Relaxed structures: P4/mmm NbIr(100) on R-3m Bi2Te3(0001)

6 cells of NbIr(100) on 4 of Bi2Te3(0001), with [001] along [10-10]; the film is strained by +2.7% and −1.4% in the plane and −0.7% along its normal. The learned potential PET-MAD placed the film on the substrate, for up to three pairs of terminations. DFT then relaxed up to 6 Å on each side of the interface, with the rest of the substrate held and the rest of the film rigid, and the same atoms of each slab alone.

The interface (24 Bi, 30 Ir, 30 Nb and 36 Te atoms), relaxed in r2SCAN+rVV10:
120
Lattice="0 7.6092 0 -8.7864 0 0 0 0 57.6" pbc="T T F"
Te -8.779 0.005 7.122
Te -4.386 0.005 7.122
Te -6.583 3.81 7.122
Te -2.189 3.81 7.122
Bi -6.583 1.273 8.829
Bi -2.19 1.273 8.829
Bi -8.78 5.078 8.829
Bi -4.386 5.078 8.829
Te -8.783 2.54 10.894
Te -4.39 2.54 10.894
Te -6.586 6.345 10.894
Te -2.193 6.345 10.894
Bi -4.393 0 12.93
Bi 0 0 12.93
Bi -6.59 3.805 12.93
Bi -2.197 3.805 12.93
Te -6.59 1.268 14.649
Te -2.197 1.268 14.649
Te -4.393 5.073 14.649
Te 0 5.073 14.649
Te -4.393 2.536 17.661
Te 0 2.536 17.661
Te -6.59 6.341 17.661
Te -2.197 6.341 17.661
Bi -4.393 0 19.38
Bi 0 0 19.38
Bi -6.59 3.805 19.38
Bi -2.197 3.805 19.38
Te -6.59 1.268 21.419
Te -2.197 1.268 21.419
Te -4.393 5.073 21.419
Te 0 5.073 21.419
Bi -4.393 2.536 23.457
Bi 0 2.536 23.457
Bi -6.59 6.341 23.457
Bi -2.197 6.341 23.457
Te -4.393 0 25.176
Te 0 0 25.176
Te -6.59 3.805 25.176
Te -2.197 3.805 25.176
Te -6.59 1.268 28.189
Te -2.197 1.268 28.189
Te -4.393 5.073 28.189
Te 0 5.073 28.189
Bi -4.393 2.536 29.908
Bi 0 2.536 29.908
Bi -6.59 6.341 29.908
Bi -2.197 6.341 29.908
Te -6.596 3.856 31.928
Te -4.406 7.564 31.861
Te -8.739 7.563 31.988
Te -2.259 3.793 32.06
Bi -8.73 5.047 33.611
Bi -2.501 1.375 33.916
Bi -5.629 1.497 34.121
Te -0.173 2.521 35.83
Bi -4.706 6.693 35.825
Te -1.823 6.34 36.444
Te -7.545 6.254 36.548
Te -4.601 2.755 36.886
Nb -0.253 0.678 38.195
Nb -0.234 4.239 38.159
Nb -6.072 0.502 38.254
Nb -3.205 0.495 38.256
Nb -6.257 4.489 38.442
Nb -2.975 4.5 38.431
Ir -1.741 2.446 39.626
Ir -7.559 2.458 39.622
Ir -4.647 2.509 39.646
Ir -7.633 6.341 39.722
Ir -4.638 6.278 39.685
Ir -1.637 6.337 39.733
Nb -6.091 0.601 41.098
Nb -3.198 0.598 41.102
Nb -0.256 4.371 41.083
Nb -0.244 0.62 41.155
Nb -6.125 4.385 41.154
Nb -3.168 4.387 41.159
Ir -7.57 2.494 42.511
Ir -4.647 2.486 42.502
Ir -1.724 2.495 42.511
Ir -7.583 6.298 42.514
Ir -4.647 6.31 42.517
Ir -1.707 6.3 42.521
Nb -6.112 0.597 43.92
Nb -3.183 0.597 43.92
Nb -0.254 0.597 43.92
Nb -6.112 4.402 43.92
Nb -3.183 4.402 43.92
Nb -0.254 4.402 43.92
Ir -7.576 2.499 45.337
Ir -4.647 2.499 45.337
Ir -1.719 2.499 45.337
Ir -7.576 6.304 45.337
Ir -4.647 6.304 45.337
Ir -1.719 6.304 45.337
Nb -6.114 0.6 46.753
Nb -3.185 0.6 46.753
Nb -0.256 0.6 46.753
Nb -6.114 4.404 46.753
Nb -3.185 4.404 46.753
Nb -0.256 4.404 46.753
Ir -7.576 2.5 48.172
Ir -4.647 2.5 48.172
Ir -1.718 2.5 48.172
Ir -7.576 6.305 48.172
Ir -4.647 6.305 48.172
Ir -1.718 6.305 48.172
Nb -6.111 0.603 49.733
Nb -3.182 0.603 49.733
Nb -0.254 0.603 49.733
Nb -6.111 4.407 49.733
Nb -3.182 4.407 49.733
Nb -0.254 4.407 49.733
Ir -7.571 2.501 50.873
Ir -4.642 2.501 50.873
Ir -1.714 2.501 50.873
Ir -7.571 6.306 50.873
Ir -4.642 6.306 50.873
Ir -1.714 6.306 50.873

The strained slab of P4/mmm NbIr(100) alone (30 Ir and 30 Nb atoms), relaxed in r2SCAN+rVV10:
60
Lattice="0 7.6092 0 -8.7864 0 0 0 0 25.6" pbc="T T F"
Nb -0.318 0.578 6.482
Nb -6.27 0.578 6.629
Nb -3.094 0.579 6.611
Nb -6.109 4.384 6.572
Nb -3.272 4.382 6.593
Nb -0.271 4.383 6.631
Ir -7.619 2.492 7.794
Ir -4.691 2.464 7.777
Ir -1.755 2.492 7.791
Ir -7.62 6.276 7.794
Ir -4.691 6.303 7.777
Ir -1.755 6.275 7.791
Nb -0.294 0.579 9.233
Nb -6.156 0.579 9.279
Nb -3.22 0.579 9.275
Nb -6.154 4.383 9.257
Nb -3.231 4.383 9.266
Nb -0.3 4.383 9.295
Ir -7.619 2.474 10.668
Ir -4.691 2.488 10.666
Ir -1.761 2.471 10.667
Ir -7.619 6.293 10.668
Ir -4.691 6.279 10.666
Ir -1.761 6.296 10.667
Nb -6.153 0.579 12.079
Nb -3.224 0.579 12.079
Nb -0.296 0.579 12.079
Nb -6.153 4.384 12.079
Nb -3.224 4.384 12.079
Nb -0.296 4.384 12.079
Ir -7.618 2.481 13.495
Ir -4.689 2.481 13.495
Ir -1.76 2.481 13.495
Ir -7.618 6.286 13.495
Ir -4.689 6.286 13.495
Ir -1.76 6.286 13.495
Nb -6.155 0.582 14.911
Nb -3.226 0.582 14.911
Nb -0.298 0.582 14.911
Nb -6.155 4.386 14.911
Nb -3.226 4.386 14.911
Nb -0.298 4.386 14.911
Ir -7.617 2.482 16.33
Ir -4.688 2.482 16.33
Ir -1.759 2.482 16.33
Ir -7.617 6.287 16.33
Ir -4.688 6.287 16.33
Ir -1.759 6.287 16.33
Nb -6.153 0.585 17.892
Nb -3.224 0.585 17.892
Nb -0.295 0.585 17.892
Nb -6.153 4.389 17.892
Nb -3.224 4.389 17.892
Nb -0.295 4.389 17.892
Ir -7.613 2.483 19.032
Ir -4.684 2.483 19.032
Ir -1.755 2.483 19.032
Ir -7.613 6.288 19.032
Ir -4.684 6.288 19.032
Ir -1.755 6.288 19.032

The interface (24 Bi, 30 Ir, 30 Nb and 36 Te atoms), relaxed in r2SCAN+rVV10:
120
Lattice="0 7.6092 0 -8.7864 0 0 0 0 57.6" pbc="T T F"
Te -8.779 0.005 7.238
Te -4.386 0.005 7.238
Te -6.583 3.81 7.238
Te -2.189 3.81 7.238
Bi -6.583 1.273 8.945
Bi -2.19 1.273 8.945
Bi -8.78 5.078 8.945
Bi -4.386 5.078 8.945
Te -8.783 2.54 11.01
Te -4.39 2.54 11.01
Te -6.586 6.345 11.01
Te -2.193 6.345 11.01
Bi -4.393 0 13.046
Bi 0 0 13.046
Bi -6.59 3.805 13.046
Bi -2.197 3.805 13.046
Te -6.59 1.268 14.765
Te -2.197 1.268 14.765
Te -4.393 5.073 14.765
Te 0 5.073 14.765
Te -4.393 2.536 17.778
Te 0 2.536 17.778
Te -6.59 6.341 17.778
Te -2.197 6.341 17.778
Bi -4.393 0 19.497
Bi 0 0 19.497
Bi -6.59 3.805 19.497
Bi -2.197 3.805 19.497
Te -6.59 1.268 21.535
Te -2.197 1.268 21.535
Te -4.393 5.073 21.535
Te 0 5.073 21.535
Bi -4.393 2.536 23.573
Bi 0 2.536 23.573
Bi -6.59 6.341 23.573
Bi -2.197 6.341 23.573
Te -4.393 0 25.292
Te 0 0 25.292
Te -6.59 3.805 25.292
Te -2.197 3.805 25.292
Te -6.59 1.268 28.305
Te -2.197 1.268 28.305
Te -4.393 5.073 28.305
Te 0 5.073 28.305
Bi -4.393 2.536 30.024
Bi 0 2.536 30.024
Bi -6.59 6.341 30.024
Bi -2.197 6.341 30.024
Te -6.59 3.771 32.011
Te -2.198 3.823 32.113
Te -4.331 7.563 32.123
Te -0.063 7.563 32.122
Bi -6.591 1.137 33.679
Bi -8.744 5.078 34.072
Bi -4.441 5.079 34.074
Te -2.199 6.353 35.696
Bi -2.202 2.504 35.876
Te -8.116 2.613 36.064
Te -5.075 2.614 36.065
Te -6.594 6.482 36.068
Ir -8.056 4.753 37.743
Ir -5.134 4.753 37.743
Ir -2.201 0.395 37.752
Ir -8.067 0.461 37.787
Ir -5.122 0.461 37.787
Ir -2.202 4.741 37.753
Nb -6.595 2.619 38.74
Nb -3.64 2.595 38.728
Nb -0.763 2.595 38.729
Nb -6.595 6.408 39.271
Nb -3.694 6.383 39.29
Nb -0.709 6.383 39.29
Ir -8.065 0.833 40.494
Ir -5.125 0.833 40.493
Ir -2.202 0.838 40.482
Ir -8.066 4.343 40.48
Ir -5.124 4.343 40.48
Ir -2.202 4.317 40.48
Nb -6.595 2.584 41.93
Nb -3.671 2.582 41.943
Nb -0.733 2.582 41.943
Nb -6.595 6.388 41.955
Nb -3.661 6.386 41.97
Nb -0.743 6.386 41.97
Ir -8.06 0.679 43.367
Ir -5.131 0.679 43.367
Ir -2.202 0.679 43.367
Ir -8.06 4.483 43.367
Ir -5.131 4.483 43.367
Ir -2.202 4.483 43.367
Nb -6.595 2.581 44.784
Nb -3.666 2.581 44.784
Nb -0.738 2.581 44.784
Nb -6.595 6.386 44.784
Nb -3.666 6.386 44.784
Nb -0.738 6.386 44.784
Ir -8.06 0.678 46.196
Ir -5.131 0.678 46.196
Ir -2.202 0.678 46.196
Ir -8.06 4.483 46.196
Ir -5.131 4.483 46.196
Ir -2.202 4.483 46.196
Nb -6.596 2.582 47.593
Nb -3.667 2.582 47.593
Nb -0.738 2.582 47.593
Nb -6.596 6.386 47.593
Nb -3.667 6.386 47.593
Nb -0.738 6.386 47.593
Ir -8.06 0.677 49.117
Ir -5.131 0.677 49.117
Ir -2.202 0.677 49.117
Ir -8.06 4.482 49.117
Ir -5.131 4.482 49.117
Ir -2.202 4.482 49.117
Nb -6.596 2.583 50.287
Nb -3.667 2.583 50.287
Nb -0.738 2.583 50.287
Nb -6.596 6.388 50.287
Nb -3.667 6.388 50.287
Nb -0.738 6.388 50.287

The strained slab of P4/mmm NbIr(100) alone (30 Ir and 30 Nb atoms), relaxed in r2SCAN+rVV10:
60
Lattice="0 7.6092 0 -8.7864 0 0 0 0 25.6" pbc="T T F"
Ir -8.063 0.605 6.583
Ir -5.135 0.605 6.583
Ir -2.206 0.605 6.583
Ir -8.063 4.409 6.583
Ir -5.135 4.409 6.583
Ir -2.206 4.409 6.583
Nb -6.6 2.507 7.664
Nb -3.671 2.507 7.664
Nb -0.743 2.507 7.664
Nb -6.6 6.312 7.664
Nb -3.671 6.312 7.664
Nb -0.743 6.312 7.664
Ir -8.065 0.604 9.261
Ir -5.136 0.604 9.261
Ir -2.207 0.604 9.261
Ir -8.065 4.408 9.261
Ir -5.136 4.408 9.261
Ir -2.207 4.408 9.261
Nb -6.601 2.506 10.658
Nb -3.672 2.506 10.658
Nb -0.743 2.506 10.658
Nb -6.601 6.311 10.658
Nb -3.672 6.311 10.658
Nb -0.743 6.311 10.658
Ir -8.065 0.604 12.109
Ir -5.136 0.604 12.109
Ir -2.208 0.604 12.109
Ir -8.065 4.408 12.109
Ir -5.136 4.408 12.109
Ir -2.208 4.408 12.109
Nb -6.601 2.506 13.525
Nb -3.672 2.506 13.525
Nb -0.743 2.506 13.525
Nb -6.601 6.311 13.525
Nb -3.672 6.311 13.525
Nb -0.743 6.311 13.525
Ir -8.065 0.603 14.937
Ir -5.136 0.603 14.937
Ir -2.207 0.603 14.937
Ir -8.065 4.408 14.937
Ir -5.136 4.408 14.937
Ir -2.207 4.408 14.937
Nb -6.601 2.507 16.334
Nb -3.672 2.507 16.334
Nb -0.744 2.507 16.334
Nb -6.601 6.311 16.334
Nb -3.672 6.311 16.334
Nb -0.744 6.311 16.334
Ir -8.066 0.602 17.858
Ir -5.137 0.602 17.858
Ir -2.208 0.602 17.858
Ir -8.066 4.407 17.858
Ir -5.137 4.407 17.858
Ir -2.208 4.407 17.858
Nb -6.601 2.508 19.028
Nb -3.673 2.508 19.028
Nb -0.744 2.508 19.028
Nb -6.601 6.313 19.028
Nb -3.673 6.313 19.028
Nb -0.744 6.313 19.028
